Relaxed surfaces of Mo3B4 (Immm)

Miller indices refer to the conventional cell with roughly a = 3.1 Å, b = 13.9 Å, c = 3.1 Å. A slab's termination, or an adsorbate's site, needn't be the most stable one. Unless it was free, the lattice is the bulk crystal's, which may come from another functional.

A (121) slab (20 B and 15 Mo atoms), relaxed in r2SCAN:
35
Lattice="4.3999 0 0 -0.0559 7.2876 0 0 0 23.9277" pbc="T T F"
B 1.061 2.891 7.36
B 4.33 7.122 7.541
B 4.37 1.541 7.66
Mo 3.249 3.463 7.685
Mo 2.15 0.673 7.924
B 3.202 5.859 7.896
Mo 1.002 5.191 8.077
B 3.306 2.089 9.381
Mo 1.067 2.765 9.648
B 2.179 6.424 9.574
Mo -0.031 7.278 9.918
B 2.216 0.85 10.132
Mo 3.265 4.503 10.09
B 1.062 5.168 10.307
B 1.131 1.44 11.499
Mo 3.332 2.116 11.693
B 0.003 5.766 11.675
Mo 2.2 6.624 11.964
Mo 1.124 3.844 12.234
B 0.053 0.194 12.252
B 3.325 4.52 12.428
B 3.394 0.793 13.621
Mo 1.191 1.457 13.838
B 2.24 5.111 13.796
Mo 0.031 5.97 14.01
Mo 3.389 3.195 14.279
B 2.221 6.824 14.353
B 1.15 3.871 14.546
Mo 3.454 0.769 15.851
B 1.253 0.101 16.031
Mo 2.306 5.288 16.004
Mo 1.207 2.497 16.242
B 0.085 4.419 16.267
B 0.069 6.126 16.387
B 3.395 3.069 16.567

A (051) slab (20 B and 15 Mo atoms), relaxed in r2SCAN:
35
Lattice="3.0714 0 0 1.5357 10.5027 0 0 0 23.6548" pbc="T T F"
B 3.071 8.825 7.28
B 3.071 2.359 7.385
B 1.535 1.708 7.508
B 1.535 8.207 7.474
Mo 3.07 6.562 7.688
Mo 3.071 0.034 7.829
Mo 1.536 4.003 7.892
B 1.536 0.575 9.409
B 3.071 4.765 9.359
Mo 3.071 8.744 9.608
Mo 3.071 2.34 9.796
Mo 1.536 6.438 9.898
B 1.536 4.115 10.087
B 1.536 10.418 10.1
B 1.536 2.934 11.441
B 3.071 7.154 11.477
Mo 1.536 0.642 11.708
Mo 3.071 4.725 11.827
Mo 1.536 8.808 11.947
B 3.071 2.296 12.178
B 1.536 6.516 12.213
B 1.536 5.335 13.568
B 3.072 9.535 13.555
Mo 1.536 3.013 13.756
Mo 3.071 7.11 13.859
Mo 3.071 0.706 14.046
B 1.536 8.876 14.245
B 3.071 4.686 14.296
Mo 1.536 5.447 15.763
Mo 3.072 9.416 15.826
Mo 3.073 2.888 15.967
B 1.536 7.742 16.147
B 1.536 1.244 16.181
B 3.072 7.091 16.269
B 3.072 0.625 16.375

A (071) slab (28 B and 21 Mo atoms), relaxed in r2SCAN:
49
Lattice="3.0714 0 0 1.5357 13.033 0 0 0 26.1617" pbc="T T F"
B 3.071 2.225 7.388
B 1.536 1.616 7.606
Mo 1.536 3.848 7.694
B 3.071 11.321 7.957
Mo 3.071 0.038 8.237
B 1.536 10.733 8.236
Mo 3.072 9.163 8.707
B 3.072 5.052 8.867
Mo 1.536 6.725 9.271
B 1.536 0.832 9.705
B 1.536 4.463 9.728
Mo 3.071 2.636 9.789
Mo 3.071 11.608 10.274
B 3.071 0.301 10.486
B 3.072 7.675 10.629
Mo 1.536 9.398 10.93
B 1.536 3.506 11.291
Mo 3.071 5.33 11.376
B 1.536 7.141 11.443
Mo 1.535 1.275 11.944
B 3.071 3.013 12.118
B 3.071 10.336 12.386
Mo 1.535 12.04 12.59
B 1.536 6.176 12.963
Mo 3.071 7.996 13.081
B 1.535 9.816 13.199
Mo 1.536 3.953 13.572
B 3.071 5.657 13.776
B 3.072 12.979 14.044
Mo 3.072 1.685 14.218
B 1.535 8.852 14.719
Mo 3.071 10.663 14.786
B 1.536 12.487 14.871
Mo 1.536 6.595 15.232
B 3.071 8.317 15.533
B 1.536 2.659 15.676
Mo 3.072 4.384 15.888
Mo 1.536 0.324 16.373
B 1.535 11.53 16.434
B 3.071 2.128 16.457
Mo 1.535 9.268 16.89
B 3.071 10.941 17.294
Mo 3.071 6.83 17.455
Mo 1.536 2.922 17.925
B 1.536 5.26 17.926
B 3.071 4.672 18.205
Mo 1.536 12.145 18.468
B 3.071 1.344 18.556
B 1.536 0.734 18.774

A (010) slab (8 B and 6 Mo atoms), relaxed in r2SCAN:
14
Lattice="3.0714 0 0 0 3.1505 0 0 0 26.6182" pbc="T T F"
Mo 0 1.575 7.414
B 1.536 0 7.762
B 0 0 8.905
Mo 1.536 1.575 9.86
B 0 0 10.716
B 1.536 0 11.682
Mo 0 1.575 12.424
Mo 1.536 0 14.195
B 0 1.575 14.936
B 1.536 1.575 15.902
Mo 0 0 16.758
B 1.536 1.575 17.713
B 0 1.575 18.857
Mo 1.536 0 19.204

A (091) slab (32 B and 24 Mo atoms), relaxed in r2SCAN:
56
Lattice="3.0714 0 0 1.5357 15.788 0 0 0 26.2781" pbc="T T F"
B 3.072 2.122 7.397
Mo 1.536 3.772 7.532
B 1.536 1.547 7.705
B 3.072 14.066 8.382
Mo 3.072 0.044 8.492
B 3.071 5.12 8.471
B 1.536 13.511 8.718
Mo 1.536 6.709 8.855
Mo 3.072 12.007 9.366
B 1.536 4.627 9.495
Mo 3.072 2.804 9.754
B 1.536 1.004 9.854
B 3.071 7.979 9.928
Mo 1.536 9.656 10.207
B 3.071 0.561 10.689
Mo 3.071 14.595 10.662
B 1.536 7.476 10.878
Mo 3.072 5.668 11.049
B 1.536 3.838 11.146
B 3.071 10.755 11.461
Mo 1.536 12.5 11.553
Mo 1.536 1.686 12.034
B 3.071 3.439 12.022
B 1.536 10.303 12.323
Mo 3.071 8.493 12.443
B 1.536 6.672 12.499
B 3.071 13.554 12.925
Mo 1.535 15.288 12.893
Mo 1.536 4.515 13.385
B 3.071 6.249 13.353
Mo 3.071 11.31 13.835
B 1.536 13.131 13.779
B 1.536 9.5 13.955
Mo 3.071 2.329 14.244
B 1.536 0.576 14.256
Mo 1.536 7.303 14.726
B 3.071 9.048 14.817
B 3.071 0.177 15.132
Mo 3.071 14.135 15.229
B 1.535 12.327 15.401
B 1.536 3.454 15.589
Mo 3.072 5.208 15.616
Mo 1.536 10.147 16.071
B 3.071 3.011 16.424
B 3.072 11.824 16.351
Mo 1.536 1.211 16.524
B 1.536 15.176 16.783
Mo 3.071 7.796 16.912
Mo 1.536 13.094 17.423
B 1.535 6.292 17.56
Mo 1.536 3.971 17.786
B 3.071 14.683 17.807
B 3.071 5.737 17.896
B 3.071 2.468 18.573
Mo 3.071 0.243 18.746
B 1.536 1.893 18.881

A (101) slab (40 B and 30 Mo atoms), relaxed in r2SCAN:
70
Lattice="4.3999 0 0 0 13.8956 0 0 0 25.5761" pbc="T T F"
B 0.029 6.109 7.357
B 0.029 7.786 7.357
Mo 2.23 6.948 7.565
B 3.33 4.937 7.969
B 3.33 8.958 7.969
B 1.182 2.004 8.404
Mo 1.12 4.408 8.43
Mo 1.12 9.488 8.43
B 1.182 11.892 8.404
Mo 3.353 2.67 8.55
Mo 3.353 11.226 8.55
B 0.079 0.881 9.23
B 0.079 13.014 9.23
Mo 2.233 0 9.527
B 2.283 6.043 9.533
B 2.283 7.852 9.533
Mo 0.071 6.948 9.63
B 3.42 1.822 10.561
Mo 1.186 2.568 10.632
Mo 3.378 4.349 10.56
B 1.169 5.056 10.572
B 1.169 8.839 10.572
Mo 3.378 9.546 10.56
Mo 1.186 11.328 10.632
B 3.42 12.074 10.561
Mo 0.138 0 11.64
B 2.321 0.89 11.648
B 2.321 13.006 11.648
B 0.125 6.042 11.736
Mo 2.356 6.948 11.73
B 0.125 7.853 11.736
B 1.25 1.878 12.787
Mo 3.445 2.558 12.773
Mo 1.235 4.39 12.804
B 3.43 5.069 12.789
B 3.43 8.826 12.789
Mo 1.235 9.505 12.804
Mo 3.445 11.338 12.773
B 1.25 12.017 12.787
Mo 2.323 0 13.846
B 0.154 0.906 13.84
B 0.154 12.99 13.84
B 2.358 6.058 13.928
Mo 0.142 6.948 13.936
B 2.358 7.838 13.928
Mo 3.493 4.38 14.944
Mo 3.493 9.516 14.944
B 3.51 1.891 15.004
Mo 1.302 2.598 15.016
B 1.26 5.126 15.015
B 1.26 8.769 15.015
Mo 1.302 11.297 15.016
B 3.51 12.004 15.004
Mo 0.208 0 15.947
B 2.396 0.905 16.043
Mo 2.446 6.948 16.049
B 2.396 12.991 16.043
B 0.201 6.067 16.346
B 0.201 7.829 16.346
Mo 1.327 4.278 17.026
Mo 1.327 9.618 17.026
Mo 3.559 2.54 17.146
Mo 3.559 11.355 17.146
B 3.497 4.944 17.172
B 3.497 8.951 17.172
B 1.35 2.01 17.608
B 1.35 11.885 17.608
Mo 2.449 0 18.011
B 0.251 0.839 18.219
B 0.251 13.057 18.219

A (0 13 1) slab (44 B and 33 Mo atoms), relaxed in r2SCAN:
77
Lattice="3.0714 0 0 1.5357 21.6245 0 0 0 27.4983" pbc="T T F"
Mo 3.071 4.355 7.465
B 1.536 2.705 7.55
B 3.071 2.178 7.926
B 1.536 5.793 8.251
Mo 3.071 7.431 8.384
Mo 1.536 0.798 8.913
B 1.536 20.669 9.043
B 1.536 8.855 9.148
B 3.071 5.455 9.308
Mo 3.071 10.459 9.382
B 3.071 20.157 9.446
Mo 1.536 3.696 9.8
B 3.071 1.931 10.137
B 1.536 11.874 10.188
B 3.071 8.479 10.276
Mo 1.536 18.749 10.279
Mo 3.071 13.479 10.44
Mo 1.536 6.689 10.709
B 1.536 1.601 11.029
B 3.071 4.906 11.043
Mo 1.536 21.493 11.233
B 3.071 11.492 11.296
B 1.536 14.868 11.362
Mo 3.071 16.56 11.375
Mo 1.536 9.678 11.687
B 1.536 4.619 11.966
B 3.071 7.901 12.003
Mo 3.071 2.888 12.212
B 3.071 14.479 12.356
Mo 3.071 19.526 12.351
B 1.536 17.768 12.52
Mo 1.536 12.682 12.732
B 1.536 7.609 12.916
B 3.071 10.887 12.998
Mo 3.071 5.867 13.152
Mo 1.536 0.837 13.363
B 3.071 17.433 13.422
B 1.536 20.741 13.597
Mo 1.536 15.658 13.749
B 1.536 10.574 13.901
Mo 3.071 8.854 14.135
B 3.071 13.882 14.077
Mo 1.536 3.824 14.346
B 3.071 20.429 14.5
B 3.071 2.082 14.582
Mo 1.536 18.633 14.766
B 1.536 13.547 14.978
Mo 3.071 11.789 15.147
B 3.071 16.836 15.143
Mo 1.536 6.803 15.286
B 1.536 1.79 15.496
B 3.071 5.072 15.532
Mo 3.071 0.013 15.811
Mo 3.071 14.755 16.124
B 1.536 16.448 16.137
B 3.071 19.823 16.203
Mo 1.536 9.822 16.265
B 1.536 4.785 16.455
B 3.071 8.09 16.469
Mo 3.071 3.002 16.789
Mo 3.071 17.836 17.059
B 1.536 1.211 17.223
Mo 1.536 12.567 17.22
B 1.536 19.441 17.31
B 1.536 7.76 17.361
Mo 3.071 5.995 17.698
B 3.071 11.158 18.053
Mo 3.071 20.857 18.116
B 1.536 4.236 18.19
B 3.071 0.836 18.351
B 1.536 10.646 18.455
Mo 3.071 8.893 18.585
Mo 1.536 2.26 19.115
B 3.071 3.898 19.247
B 1.536 7.513 19.573
B 3.071 6.986 19.948
Mo 1.536 5.336 20.033

A (0 11 1) slab (36 B and 27 Mo atoms), relaxed in r2SCAN:
63
Lattice="3.0714 0 0 1.5357 18.6686 0 0 0 26.3397" pbc="T T F"
B 1.536 3.157 7.438
Mo 3.071 4.812 7.452
B 3.071 2.605 7.773
B 1.536 6.226 8.285
Mo 3.072 7.845 8.549
Mo 1.536 1.17 8.684
B 1.536 18.073 8.713
B 3.072 17.542 9.089
B 3.071 5.815 9.344
B 1.536 9.223 9.408
Mo 1.536 4.017 9.741
Mo 3.072 10.811 9.751
Mo 1.535 16.089 9.853
B 3.071 2.235 9.969
B 3.071 8.784 10.503
B 1.536 12.152 10.745
B 1.536 1.855 10.836
Mo 1.535 6.964 10.818
Mo 3.072 13.846 10.842
Mo 3.071 0.108 10.946
B 3.071 5.16 11.049
B 3.071 11.716 11.717
B 1.536 4.829 11.949
Mo 1.535 9.908 12.003
B 1.536 14.992 12.048
Mo 3.072 16.759 11.968
Mo 3.071 3.076 12.094
B 3.071 8.1 12.178
B 3.072 14.612 12.931
Mo 1.536 0.962 13.116
B 1.536 7.743 13.066
Mo 3.071 6.01 13.223
Mo 1.536 12.82 13.17
B 1.536 17.898 13.274
B 3.071 11.028 13.409
Mo 1.536 3.896 14.246
B 3.072 17.541 14.161
B 1.535 10.649 14.292
Mo 1.536 15.733 14.336
B 3.071 2.143 14.39
Mo 3.071 8.881 14.372
B 3.072 13.924 14.623
B 1.536 1.812 15.291
Mo 1.536 6.864 15.394
Mo 0 0.008 15.521
B 3.071 5.117 15.504
Mo 3.071 11.794 15.497
B 1.535 13.489 15.595
B 3.072 16.857 15.836
B 1.536 4.737 16.37
Mo 1.536 9.552 16.487
Mo 3.071 2.955 16.598
Mo 3.071 14.829 16.589
B 1.535 16.417 16.932
B 1.536 1.157 16.996
B 3.071 8.098 17.251
B 1.535 7.568 17.626
Mo 3.071 5.802 17.655
Mo 3.071 17.796 17.791
B 3.071 0.746 18.055
B 1.536 4.367 18.567
Mo 1.536 2.16 18.888
B 3.071 3.815 18.902

A (170) slab (28 B and 21 Mo atoms), relaxed in r2SCAN:
49
Lattice="3.1505 0 0 -1.5752 12.7997 0 0 0 25.3095" pbc="T T F"
Mo -0.001 10.411 7.442
B 1.575 6.947 7.61
B 1.575 8.816 7.621
B 1.575 3.41 7.731
B 1.575 1.714 7.796
Mo 0.001 5.218 7.845
Mo 1.575 12.718 8.038
Mo -0.001 7.861 8.948
B 1.575 4.37 9.261
B 1.575 6.203 9.255
B 1.575 0.848 9.367
Mo 0.001 2.616 9.366
B -0.001 11.823 9.397
Mo 1.575 10.135 9.625
Mo 0 5.265 10.662
B 1.575 1.793 10.914
B 1.575 3.625 10.924
Mo -0.001 0.014 10.966
B 0 9.214 11.075
B 0 11.037 11.052
Mo 1.575 7.55 11.334
Mo 0 2.678 12.29
B 1.575 1.009 12.547
B 0 12 12.572
B 0 8.441 12.737
Mo 1.575 10.22 12.655
B 0 6.631 12.762
Mo 1.576 4.963 13.02
Mo 0 0.091 13.975
B 0 11.226 14.235
Mo 1.576 7.627 14.343
B 0 9.404 14.258
B 0 4.015 14.386
B 0.001 5.847 14.396
Mo 1.575 2.376 14.647
Mo 1.576 10.305 15.684
Mo 1.575 5.024 15.944
B 0 6.792 15.942
B 0.001 8.617 15.912
B 0 3.271 16.048
B 0 1.438 16.054
Mo 0.001 12.579 16.361
Mo 1.575 7.722 17.271
Mo 1.575 2.422 17.465
B 0 5.926 17.513
B 0 4.231 17.578
B 0 0.693 17.699
B 1.576 11.624 17.688
Mo 0.001 10.03 17.867

A (1 13 0) slab (44 B and 33 Mo atoms), relaxed in r2SCAN:
77
Lattice="3.1505 0 0 -1.5752 21.1385 0 0 0 26.4541" pbc="T T F"
Mo 0 18.177 7.377
B 1.575 19.875 7.54
B 0 0.385 7.886
B 1.575 16.827 8.221
Mo 1.575 2.092 8.428
Mo 0 15.22 8.371
B 0 3.809 8.604
B 1.575 18.603 8.827
B 0 5.603 9.054
B 1.575 13.821 9.095
Mo 1.575 7.19 9.241
Mo 0 20.358 9.284
Mo 0 12.261 9.38
B 0 0.924 9.602
B 1.575 15.677 9.785
B 0 2.698 10.028
Mo 1.575 4.373 10.128
Mo 0 17.447 10.193
Mo 0 9.292 10.318
B 1.575 10.935 10.276
B 1.575 19.159 10.561
B 1.575 12.772 10.776
B 1.575 20.938 11.011
Mo 1.575 1.47 11.184
Mo 0 14.52 11.178
Mo 0 6.394 11.306
B 1.575 8.093 11.477
B 1.575 16.255 11.495
B 1.575 9.868 11.82
B 1.575 18.015 11.94
Mo 0 19.714 12.134
Mo 0 11.61 12.204
Mo 0 3.506 12.357
B 1.575 5.189 12.533
B 1.575 13.354 12.491
B 1.575 6.946 12.922
B 1.575 15.111 12.891
Mo 0 16.803 13.105
Mo 0 8.702 13.227
Mo 0 0.601 13.349
B 1.575 10.458 13.532
B 1.575 2.294 13.563
B 1.575 12.216 13.921
B 1.575 4.05 13.963
Mo 0 13.899 14.097
Mo 0 5.794 14.25
Mo 1.575 18.829 14.32
B 0 20.528 14.514
B 1.575 7.536 14.634
B 1.575 1.149 14.959
B 1.575 9.311 14.977
Mo 0 11.011 15.148
Mo 0 2.884 15.276
Mo 1.575 15.935 15.27
B 0 17.605 15.443
B 1.575 4.632 15.679
B 0 19.384 15.893
Mo 0 8.113 16.136
B 1.575 6.469 16.179
Mo 1.575 13.032 16.327
Mo 1.575 21.096 16.261
B 0 14.707 16.426
B 1.575 1.727 16.67
B 0 16.48 16.852
Mo 0 5.143 17.074
Mo 1.575 10.214 17.214
Mo 1.575 18.185 17.171
B 1.575 3.583 17.359
B 0 11.801 17.4
B 0 19.939 17.628
B 0 13.595 17.851
Mo 1.575 15.313 18.026
Mo 0 2.185 18.083
B 1.575 0.577 18.233
B 0 17.02 18.568
B 0 18.668 18.915
Mo 1.575 20.366 19.077
